Relaxed structures from a DFT study of these cases:
- YAlO3 (Pnma)
- perovskite YAlO3; stress-free
- ilmenite-type YAlO3; stress-free
- 4H hexagonal YAlO3; stress-free

They can include metastable forms, forms that only their symmetry keeps from distorting, and reference structures, such as a clean host or a free molecule. Many lattices were held, and may come from another functional. Learned potentials proposed many of the starting structures, and made any amorphous part.

A crystal, started in the ilmenite structure (YAlO3), relaxed in PBEsol with the lattice free:
{"group": "R-3", "cell": {"a": 5.207, "c": 14.309}, "sites": [["Al", "6c", 0, 0, 0.1555], ["O", "18f", 0.0155, 0.6213, 0.4244], ["Y", "6c", 0, 0, 0.3683]]}

A crystal, started in the ilmenite structure (YAlO3), loosely relaxed in r2SCAN+rVV10 with the lattice free:
{"group": "R-3", "cell": {"a": 5.196, "c": 14.35}, "sites": [["Al", "6c", 0, 0, 0.1558], ["O", "18f", 0.0145, 0.6197, 0.4249], ["Y", "6c", 0, 0, 0.3686]]}

A crystal, started in the ilmenite structure (YAlO3), loosely relaxed in LDA with the lattice free:
{"group": "R-3", "cell": {"a": 5.167, "c": 14.179}, "sites": [["Al", "6c", 0, 0, 0.1554], ["O", "18f", 0.0156, 0.6203, 0.4243], ["Y", "6c", 0, 0, 0.3683]]}

A crystal, started in the hexagonal perovskite structure (YAlO3), relaxed in PBEsol with the lattice free:
{"group": "P31c", "cell": {"a": 5.27, "c": 9.057}, "sites": [["Al", "2b", "1/3", "2/3", 0.1221], ["Al", "2b", "1/3", "2/3", 0.4022], ["O", "6c", 0.0081, 0.5972, 0.521], ["O", "6c", 0.0928, 0.3603, 0.2705], ["Y", "2a", 0, 0, 0.4372], ["Y", "2b", "1/3", "2/3", 0.7245]]}

A crystal, started in the hexagonal perovskite structure (YAlO3), loosely relaxed in r2SCAN+rVV10 with the lattice free:
{"group": "P31c", "cell": {"a": 5.267, "c": 8.97}, "sites": [["Al", "2b", "1/3", "2/3", 0.1219], ["Al", "2b", "1/3", "2/3", 0.4016], ["O", "6c", 0.0064, 0.5906, 0.5191], ["O", "6c", 0.0966, 0.3593, 0.2693], ["Y", "2a", 0, 0, 0.4427], ["Y", "2b", "1/3", "2/3", 0.7294]]}

A crystal, started in the hexagonal perovskite structure (YAlO3), loosely relaxed in LDA with the lattice free:
{"group": "P31c", "cell": {"a": 5.226, "c": 8.945}, "sites": [["Al", "2b", "1/3", "2/3", 0.122], ["Al", "2b", "1/3", "2/3", 0.4021], ["O", "6c", 0.0077, 0.5946, 0.5203], ["O", "6c", 0.0944, 0.3589, 0.2698], ["Y", "2a", 0, 0, 0.4397], ["Y", "2b", "1/3", "2/3", 0.7266]]}
